Relaxed crystal structures

ScPt2In2 (Pmmn), relaxed in r2SCAN:
{"group": "Pmmn", "origin": 2, "cell": {"a": 4.532, "b": 4.554, "c": 9.768}, "sites": [["Sc", "2a", 0.25, 0.25, 0.171], ["Pt", "2b", 0.25, 0.75, 0.3333], ["Pt", "2b", 0.25, 0.75, 0.9888], ["In", "2a", 0.25, 0.25, 0.4997], ["In", "2a", 0.25, 0.25, 0.8243]]}

ScPt9In4 (P63/mmc), relaxed in r2SCAN:
{"group": "P6_3/mmc", "cell": {"a": 5.618, "c": 18.371}, "sites": [["Sc", "2a", 0, 0, 0], ["Pt", "6g", 0.5, 0, 0], ["Pt", "12k", 0.8332, 0.6664, 0.1285], ["In", "4f", "1/3", "2/3", 0.1272], ["In", "2b", 0, 0, 0.25], ["In", "2d", "1/3", "2/3", 0.75]]}

PtIn (C2/m), relaxed in r2SCAN:
{"group": "C2/m", "cell": {"a": 13.361, "b": 4.317, "c": 5.551, "beta": 103.61}, "sites": [["Pt", "2a", 0, 0, 0], ["Pt", "2c", 0, 0, 0.5], ["Pt", "4i", 0.2137, 0, 0.3274], ["In", "4i", 0.1827, 0, 0.8262], ["In", "4i", 0.4182, 0, 0.6944]]}
